Relaxed structures from a DFT study of the reaction SiH2Cl2(g) + H* → SiH2Cl* + HCl(g) (exchange with a surface group; the two bonds swap partners) at a surface Ge atom on H-covered Ge(001)-2×1

They can include metastable forms and reference structures, such as a clean host or a free molecule. Learned potentials proposed many of the starting structures, and made any amorphous part.

A slab (Cl2Ge112H50Si), relaxed in r2SCAN+rVV10 with the first 64 atoms held:
165
Lattice="16.001 0 0 0 16.001 0 0 0 27.5" pbc="T T F"
H 2 0.829 6
H 6 0.829 6
H 10.001 0.829 6
H 14.001 0.829 6
H 2 3.171 6
H 6 3.171 6
H 10.001 3.171 6
H 14.001 3.171 6
H 2 4.829 6
H 6 4.829 6
H 10.001 4.829 6
H 14.001 4.829 6
H 2 7.171 6
H 6 7.171 6
H 10.001 7.171 6
H 14.001 7.171 6
H 2 8.83 6
H 6 8.83 6
H 10.001 8.83 6
H 14.001 8.83 6
H 2 11.172 6
H 6 11.172 6
H 10.001 11.172 6
H 14.001 11.172 6
H 2 12.83 6
H 6 12.83 6
H 10.001 12.83 6
H 14.001 12.83 6
H 2 15.172 6
H 6 15.172 6
H 10.001 15.172 6
H 14.001 15.172 6
Ge 2 2 7
Ge 6 2 7
Ge 10.001 2 7
Ge 14.001 2 7
Ge 2 6 7
Ge 6 6 7
Ge 10.001 6 7
Ge 14.001 6 7
Ge 2 10.001 7
Ge 6 10.001 7
Ge 10.001 10.001 7
Ge 14.001 10.001 7
Ge 2 14.001 7
Ge 6 14.001 7
Ge 10.001 14.001 7
Ge 14.001 14.001 7
Ge 0 2 8.414
Ge 4 2 8.414
Ge 8.001 2 8.414
Ge 12.001 2 8.414
Ge 0 6 8.414
Ge 4 6 8.414
Ge 8.001 6 8.414
Ge 12.001 6 8.414
Ge 0 10.001 8.414
Ge 4 10.001 8.414
Ge 8.001 10.001 8.414
Ge 12.001 10.001 8.414
Ge 0 14.001 8.414
Ge 4 14.001 8.414
Ge 8.001 14.001 8.414
Ge 12.001 14.001 8.414
Ge 4.032 0 9.823
Ge 7.969 0 9.823
Ge 12.032 0 9.823
Ge 15.97 0 9.823
Ge 4.033 4 9.823
Ge 7.968 4.001 9.823
Ge 12.03 3.999 9.82
Ge 15.97 3.999 9.82
Ge 4.032 8 9.823
Ge 7.969 8.001 9.823
Ge 12.031 8 9.822
Ge 15.97 8.001 9.822
Ge 4.033 12.001 9.823
Ge 7.968 12.001 9.823
Ge 12.03 12.002 9.82
Ge 15.971 12.002 9.821
Ge 2 3.998 11.147
Ge 10 3.999 11.148
Ge 2 8.001 11.15
Ge 2.001 12.002 11.148
Ge 10 12.002 11.148
Ge 2.001 0 11.151
Ge 10 -0.001 11.15
Ge 10 8.001 11.151
Ge 6 -0.001 11.322
Ge 14.001 0 11.32
Ge 6.001 4.002 11.325
Ge 14 3.996 11.313
Ge 6 8.001 11.323
Ge 14 8 11.317
Ge 6 11.999 11.325
Ge 14.001 12.005 11.313
Ge 2.001 2.001 12.514
Ge 10.001 2 12.512
Ge 1.998 5.998 12.509
Ge 10 5.998 12.512
Ge 2.002 10.003 12.512
Ge 9.999 10.003 12.512
Ge 2.001 14 12.514
Ge 10 14 12.513
Ge 6.002 2.001 12.785
Ge 14 2 12.782
Ge 6.003 6.004 12.79
Ge 13.998 5.993 12.771
Ge 6.002 9.998 12.791
Ge 14 10.007 12.77
Ge 6.001 14 12.787
Ge 14 14.001 12.781
Ge 0.117 2 14.072
Ge 3.883 1.999 14.075
Ge 8.12 2.001 14.073
Ge 11.882 2 14.073
Ge 0.109 5.993 14.061
Ge 3.878 6 14.072
Ge 8.123 6.001 14.08
Ge 11.888 5.993 14.063
Ge 0.11 10.009 14.061
Ge 3.881 10.004 14.079
Ge 8.122 10.001 14.08
Ge 11.889 10.007 14.062
Ge 0.117 14.001 14.071
Ge 3.881 13.999 14.075
Ge 8.12 13.999 14.076
Ge 11.883 14 14.072
Ge 0.751 0 15.333
Ge 3.246 -0.001 15.335
Ge 8.754 0.001 15.334
Ge 11.249 0 15.333
Ge 0.748 4.001 15.333
Ge 3.244 4.001 15.335
Ge 8.754 3.999 15.339
Ge 11.25 4.001 15.335
Ge 0.72 8.001 15.312
Ge 3.207 8 15.313
Ge 8.789 8.002 15.324
Ge 11.276 8.001 15.315
Ge 0.748 12.001 15.333
Ge 3.244 12.001 15.341
Ge 8.756 12 15.34
Ge 11.251 12 15.333
H 6.003 6.641 16.689
H 0.213 -0.001 16.774
H 3.781 0.001 16.777
H 8.219 0.001 16.776
H 11.787 0 16.775
H 0.211 4.004 16.775
H 3.783 4.007 16.778
H 8.215 3.993 16.779
H 11.79 4.004 16.775
H 0.196 7.999 16.758
H 3.678 8.001 16.777
H 8.315 8.009 16.783
H 11.806 8.001 16.759
H 0.207 11.997 16.773
H 3.778 12.001 16.784
H 8.221 12 16.782
H 11.793 11.998 16.773
Si 5.886 7.027 18.109
Cl 6.003 9.064 18.272
H 4.624 6.577 18.72
Cl 7.432 6.17 19.134

A slab (Cl2Ge112H50Si), relaxed in r2SCAN+rVV10 with the first 64 atoms held:
165
Lattice="16.001 0 0 0 16.001 0 0 0 27.5" pbc="T T F"
H 2 0.829 6
H 6 0.829 6
H 10.001 0.829 6
H 14.001 0.829 6
H 2 3.171 6
H 6 3.171 6
H 10.001 3.171 6
H 14.001 3.171 6
H 2 4.829 6
H 6 4.829 6
H 10.001 4.829 6
H 14.001 4.829 6
H 2 7.171 6
H 6 7.171 6
H 10.001 7.171 6
H 14.001 7.171 6
H 2 8.83 6
H 6 8.83 6
H 10.001 8.83 6
H 14.001 8.83 6
H 2 11.172 6
H 6 11.172 6
H 10.001 11.172 6
H 14.001 11.172 6
H 2 12.83 6
H 6 12.83 6
H 10.001 12.83 6
H 14.001 12.83 6
H 2 15.172 6
H 6 15.172 6
H 10.001 15.172 6
H 14.001 15.172 6
Ge 2 2 7
Ge 6 2 7
Ge 10.001 2 7
Ge 14.001 2 7
Ge 2 6 7
Ge 6 6 7
Ge 10.001 6 7
Ge 14.001 6 7
Ge 2 10.001 7
Ge 6 10.001 7
Ge 10.001 10.001 7
Ge 14.001 10.001 7
Ge 2 14.001 7
Ge 6 14.001 7
Ge 10.001 14.001 7
Ge 14.001 14.001 7
Ge 0 2 8.414
Ge 4 2 8.414
Ge 8.001 2 8.414
Ge 12.001 2 8.414
Ge 0 6 8.414
Ge 4 6 8.414
Ge 8.001 6 8.414
Ge 12.001 6 8.414
Ge 0 10.001 8.414
Ge 4 10.001 8.414
Ge 8.001 10.001 8.414
Ge 12.001 10.001 8.414
Ge 0 14.001 8.414
Ge 4 14.001 8.414
Ge 8.001 14.001 8.414
Ge 12.001 14.001 8.414
Ge 4.031 0 9.821
Ge 7.969 0 9.822
Ge 12.035 0 9.821
Ge 15.97 0 9.823
Ge 4.03 3.999 9.822
Ge 7.969 4 9.822
Ge 12.035 3.999 9.821
Ge 15.97 4 9.823
Ge 4.031 8.001 9.823
Ge 7.969 8.001 9.823
Ge 12.031 8.002 9.824
Ge 15.968 8.001 9.823
Ge 4.03 12 9.823
Ge 7.969 12 9.823
Ge 12.031 11.999 9.824
Ge 15.968 12 9.823
Ge 10.003 0.003 11.145
Ge 2 4 11.15
Ge 10.003 3.998 11.145
Ge 2.001 0 11.15
Ge 2 8.001 11.151
Ge 9.999 8.003 11.153
Ge 1.999 12 11.15
Ge 9.999 11.998 11.152
Ge 5.999 0.002 11.317
Ge 14.001 -0.001 11.322
Ge 5.998 3.999 11.318
Ge 14.001 4 11.321
Ge 6 8.001 11.32
Ge 14 8.001 11.323
Ge 6 11.999 11.321
Ge 13.999 11.999 11.323
Ge 2 2 12.513
Ge 10.001 2 12.512
Ge 2 6 12.514
Ge 10.007 5.997 12.506
Ge 1.998 10.001 12.515
Ge 9.994 10.001 12.525
Ge 2.001 14 12.514
Ge 10.006 14.004 12.505
Ge 6 2 12.782
Ge 14 2 12.784
Ge 5.997 5.999 12.778
Ge 14 6 12.785
Ge 6 10 12.787
Ge 13.997 10.001 12.789
Ge 5.998 14.003 12.777
Ge 14.001 14 12.785
Ge 0.119 2 14.074
Ge 3.882 2 14.073
Ge 8.118 2.001 14.071
Ge 11.882 2 14.073
Ge 0.118 6 14.074
Ge 3.883 6 14.074
Ge 8.12 5.993 14.053
Ge 11.882 6 14.074
Ge 0.117 10.001 14.076
Ge 3.881 9.998 14.073
Ge 8.11 10 14.092
Ge 11.878 10.001 14.083
Ge 0.119 14.001 14.074
Ge 3.884 14.002 14.074
Ge 8.12 14.009 14.052
Ge 11.882 14.001 14.074
Ge 0.753 0 15.335
Ge 3.248 0 15.335
Ge 8.751 -0.001 15.328
Ge 11.246 0 15.333
Ge 0.753 4 15.334
Ge 3.249 4 15.335
Ge 8.75 4.003 15.33
Ge 11.245 4 15.334
Ge 0.753 8 15.335
Ge 3.248 7.999 15.336
Ge 8.75 7.98 15.325
Ge 11.243 7.997 15.34
Ge 0.754 12.001 15.337
Ge 3.251 11.999 15.334
Ge 8.747 12.02 15.325
Ge 11.242 12.005 15.342
H 0.217 0 16.777
H 3.785 0.001 16.777
H 11.779 0 16.777
H 0.217 3.999 16.776
H 3.785 4.001 16.777
H 8.208 4.01 16.77
H 11.78 4.001 16.777
H 8.207 7.91 16.76
H 0.216 7.998 16.777
H 3.783 8.004 16.777
H 11.769 7.994 16.785
H 0.219 12.003 16.779
H 3.79 11.997 16.777
H 11.771 12.01 16.786
H 8.196 12.082 16.758
H 8.21 15.991 16.768
H 6.467 9.97 16.991
Si 6.657 9.877 18.452
Cl 8.65 9.99 18.89
Cl 5.923 8.081 19.086
H 5.966 10.955 19.18

A slab (Cl2Ge112H50Si), relaxed in r2SCAN+rVV10 with the first 64 atoms held:
165
Lattice="16.001 0 0 0 16.001 0 0 0 27.5" pbc="T T F"
H 2 0.829 6
H 6 0.829 6
H 10.001 0.829 6
H 14.001 0.829 6
H 2 3.171 6
H 6 3.171 6
H 10.001 3.171 6
H 14.001 3.171 6
H 2 4.829 6
H 6 4.829 6
H 10.001 4.829 6
H 14.001 4.829 6
H 2 7.171 6
H 6 7.171 6
H 10.001 7.171 6
H 14.001 7.171 6
H 2 8.83 6
H 6 8.83 6
H 10.001 8.83 6
H 14.001 8.83 6
H 2 11.172 6
H 6 11.172 6
H 10.001 11.172 6
H 14.001 11.172 6
H 2 12.83 6
H 6 12.83 6
H 10.001 12.83 6
H 14.001 12.83 6
H 2 15.172 6
H 6 15.172 6
H 10.001 15.172 6
H 14.001 15.172 6
Ge 2 2 7
Ge 6 2 7
Ge 10.001 2 7
Ge 14.001 2 7
Ge 2 6 7
Ge 6 6 7
Ge 10.001 6 7
Ge 14.001 6 7
Ge 2 10.001 7
Ge 6 10.001 7
Ge 10.001 10.001 7
Ge 14.001 10.001 7
Ge 2 14.001 7
Ge 6 14.001 7
Ge 10.001 14.001 7
Ge 14.001 14.001 7
Ge 0 2 8.414
Ge 4 2 8.414
Ge 8.001 2 8.414
Ge 12.001 2 8.414
Ge 0 6 8.414
Ge 4 6 8.414
Ge 8.001 6 8.414
Ge 12.001 6 8.414
Ge 0 10.001 8.414
Ge 4 10.001 8.414
Ge 8.001 10.001 8.414
Ge 12.001 10.001 8.414
Ge 0 14.001 8.414
Ge 4 14.001 8.414
Ge 8.001 14.001 8.414
Ge 12.001 14.001 8.414
Ge 4.031 -0.001 9.821
Ge 7.969 0 9.822
Ge 12.034 -0.001 9.82
Ge 15.971 0 9.821
Ge 4.032 4.001 9.824
Ge 7.968 4.001 9.824
Ge 12.03 4.002 9.823
Ge 15.97 4.001 9.823
Ge 4.032 7.999 9.824
Ge 7.968 8 9.824
Ge 12.03 7.999 9.823
Ge 15.97 8 9.823
Ge 4.031 12.001 9.821
Ge 7.969 12.001 9.821
Ge 12.035 12.002 9.819
Ge 15.971 12.001 9.821
Ge 2 0 11.148
Ge 2 12.001 11.148
Ge 10.004 12.005 11.142
Ge 10.003 15.998 11.143
Ge 2.001 4.002 11.151
Ge 9.999 4.004 11.152
Ge 2.001 7.999 11.151
Ge 9.999 7.996 11.152
Ge 5.999 0 11.318
Ge 14.002 -0.001 11.318
Ge 6 4.004 11.325
Ge 14 4 11.319
Ge 6 7.996 11.325
Ge 14 8 11.319
Ge 5.998 12.002 11.318
Ge 14.002 12.002 11.317
Ge 2.001 2 12.511
Ge 10.007 1.997 12.503
Ge 2.002 6 12.519
Ge 9.989 5.999 12.527
Ge 2 10.001 12.511
Ge 10.009 10.005 12.5
Ge 2 14.001 12.511
Ge 10.001 14.001 12.509
Ge 5.998 1.999 12.779
Ge 14.003 1.998 12.778
Ge 5.999 6 12.8
Ge 13.999 6 12.781
Ge 5.995 10.002 12.777
Ge 14.003 10.003 12.777
Ge 6 14.001 12.781
Ge 14.002 14.001 12.781
Ge 8.121 10.014 14.046
Ge 0.117 1.999 14.068
Ge 3.881 2.001 14.072
Ge 8.122 1.992 14.052
Ge 11.886 1.996 14.067
Ge 0.114 6 14.07
Ge 3.879 6 14.089
Ge 8.111 5.996 14.105
Ge 11.883 5.998 14.073
Ge 0.117 10.003 14.068
Ge 3.88 10 14.072
Ge 11.887 10.005 14.066
Ge 0.118 14.002 14.071
Ge 3.882 14.001 14.071
Ge 8.119 14.002 14.069
Ge 11.883 14.002 14.069
Ge 0.752 0.001 15.332
Ge 3.247 0.001 15.332
Ge 8.753 0.001 15.327
Ge 11.248 -0.001 15.33
Ge 0.744 3.999 15.33
Ge 3.238 3.995 15.34
Ge 8.76 3.973 15.33
Ge 11.253 3.994 15.331
Ge 0.744 8.002 15.33
Ge 3.238 8.006 15.34
Ge 8.763 8.028 15.312
Ge 11.256 8.005 15.327
Ge 0.752 12.001 15.331
Ge 3.247 12.001 15.332
Ge 8.754 12.001 15.326
Ge 11.249 12.002 15.329
H 0.215 0 16.773
H 3.783 0.001 16.775
H 8.214 0.008 16.767
H 11.783 0 16.772
H 8.235 3.89 16.771
H 0.206 3.996 16.771
H 3.755 3.977 16.787
H 11.784 3.995 16.776
H 0.205 8.004 16.771
H 3.756 8.023 16.786
H 11.771 8.006 16.777
H 8.238 8.119 16.758
H 0.216 12 16.773
H 3.782 12.002 16.774
H 8.214 11.987 16.766
H 11.783 12 16.772
Cl 6.096 6.005 17.537
H 8.956 5.986 18.007
Si 7.719 6.232 18.766
H 7.669 7.581 19.354
Cl 7.617 4.854 20.269

A slab (ClGe112H49Si), relaxed in r2SCAN+rVV10 with the first 64 atoms held:
163
Lattice="16.001 0 0 0 16.001 0 0 0 27.5" pbc="T T F"
H 2 0.829 6
H 6 0.829 6
H 10.001 0.829 6
H 14.001 0.829 6
H 2 3.171 6
H 6 3.171 6
H 10.001 3.171 6
H 14.001 3.171 6
H 2 4.829 6
H 6 4.829 6
H 10.001 4.829 6
H 14.001 4.829 6
H 2 7.171 6
H 6 7.171 6
H 10.001 7.171 6
H 14.001 7.171 6
H 2 8.83 6
H 6 8.83 6
H 10.001 8.83 6
H 14.001 8.83 6
H 2 11.172 6
H 6 11.172 6
H 10.001 11.172 6
H 14.001 11.172 6
H 2 12.83 6
H 6 12.83 6
H 10.001 12.83 6
H 14.001 12.83 6
H 2 15.172 6
H 6 15.172 6
H 10.001 15.172 6
H 14.001 15.172 6
Ge 2 2 7
Ge 6 2 7
Ge 10.001 2 7
Ge 14.001 2 7
Ge 2 6 7
Ge 6 6 7
Ge 10.001 6 7
Ge 14.001 6 7
Ge 2 10.001 7
Ge 6 10.001 7
Ge 10.001 10.001 7
Ge 14.001 10.001 7
Ge 2 14.001 7
Ge 6 14.001 7
Ge 10.001 14.001 7
Ge 14.001 14.001 7
Ge 0 2 8.414
Ge 4 2 8.414
Ge 8.001 2 8.414
Ge 12.001 2 8.414
Ge 0 6 8.414
Ge 4 6 8.414
Ge 8.001 6 8.414
Ge 12.001 6 8.414
Ge 0 10.001 8.414
Ge 4 10.001 8.414
Ge 8.001 10.001 8.414
Ge 12.001 10.001 8.414
Ge 0 14.001 8.414
Ge 4 14.001 8.414
Ge 8.001 14.001 8.414
Ge 12.001 14.001 8.414
Ge 4.031 0 9.822
Ge 7.97 0 9.822
Ge 12.033 0 9.822
Ge 15.969 0 9.823
Ge 4.03 4 9.822
Ge 7.969 4 9.821
Ge 12.034 4 9.821
Ge 15.97 4 9.822
Ge 4.03 8.001 9.822
Ge 7.969 8.001 9.823
Ge 12.032 8 9.823
Ge 15.969 8.001 9.823
Ge 4.032 12 9.822
Ge 7.97 12.001 9.823
Ge 12.034 12.001 9.821
Ge 15.97 12.001 9.823
Ge 2 0 11.15
Ge 10.002 -0.001 11.148
Ge 2 4.001 11.15
Ge 10.001 3.997 11.145
Ge 1.999 8.001 11.15
Ge 2 12.001 11.15
Ge 10.003 12.003 11.147
Ge 10 8.002 11.15
Ge 6 0 11.318
Ge 14 -0.001 11.322
Ge 5.999 3.998 11.318
Ge 14.001 3.999 11.32
Ge 5.999 8.002 11.318
Ge 13.999 8.001 11.322
Ge 6 12.001 11.32
Ge 14.001 12.001 11.321
Ge 2 2.001 12.513
Ge 10.002 1.999 12.51
Ge 2 6.001 12.513
Ge 10.004 5.998 12.507
Ge 2 10.001 12.514
Ge 10.004 10.005 12.511
Ge 2 14.001 12.513
Ge 10.002 14.001 12.511
Ge 6 1.999 12.781
Ge 14.001 2 12.784
Ge 5.996 6 12.776
Ge 14.001 5.999 12.782
Ge 5.998 10 12.782
Ge 13.999 10.002 12.785
Ge 6 14.002 12.78
Ge 13.999 14 12.786
Ge 0.119 2.001 14.073
Ge 3.883 2 14.072
Ge 8.119 1.998 14.068
Ge 11.881 1.998 14.073
Ge 0.118 6 14.073
Ge 3.883 6.002 14.073
Ge 8.116 5.995 14.059
Ge 11.882 5.997 14.07
Ge 0.118 10.002 14.073
Ge 3.882 10.002 14.074
Ge 8.12 10.004 14.066
Ge 11.88 10.006 14.078
Ge 0.118 14.001 14.072
Ge 3.883 14.001 14.071
Ge 8.118 13.999 14.066
Ge 11.88 13.996 14.077
Ge 0.753 0 15.333
Ge 3.248 0 15.333
Ge 0.754 4.001 15.335
Ge 3.251 4.001 15.333
Ge 8.75 3.998 15.329
Ge 11.245 3.999 15.333
Ge 0.751 8.001 15.333
Ge 3.247 8.002 15.336
Ge 8.747 7.995 15.326
Ge 11.247 7.998 15.329
Ge 0.753 12.002 15.334
Ge 3.249 12.002 15.334
Ge 8.743 12.003 15.337
Ge 11.237 12 15.347
Ge 8.75 15.998 15.329
Ge 11.246 15.999 15.333
H 0.217 -0.001 16.775
H 3.785 0.001 16.775
H 11.779 0.001 16.776
H 0.22 4 16.777
H 3.793 4.008 16.773
H 8.21 3.995 16.769
H 11.778 4.003 16.776
H 0.216 8 16.775
H 3.776 8.001 16.78
H 11.773 7.992 16.774
H 0.218 12.001 16.776
H 3.785 12.003 16.776
H 8.188 12.02 16.769
H 11.773 12.001 16.788
H 8.212 15.998 16.77
Si 7.93 8.034 17.548
H 6.493 8.4 17.593
H 8.122 6.735 18.239
Cl 8.983 9.47 18.601
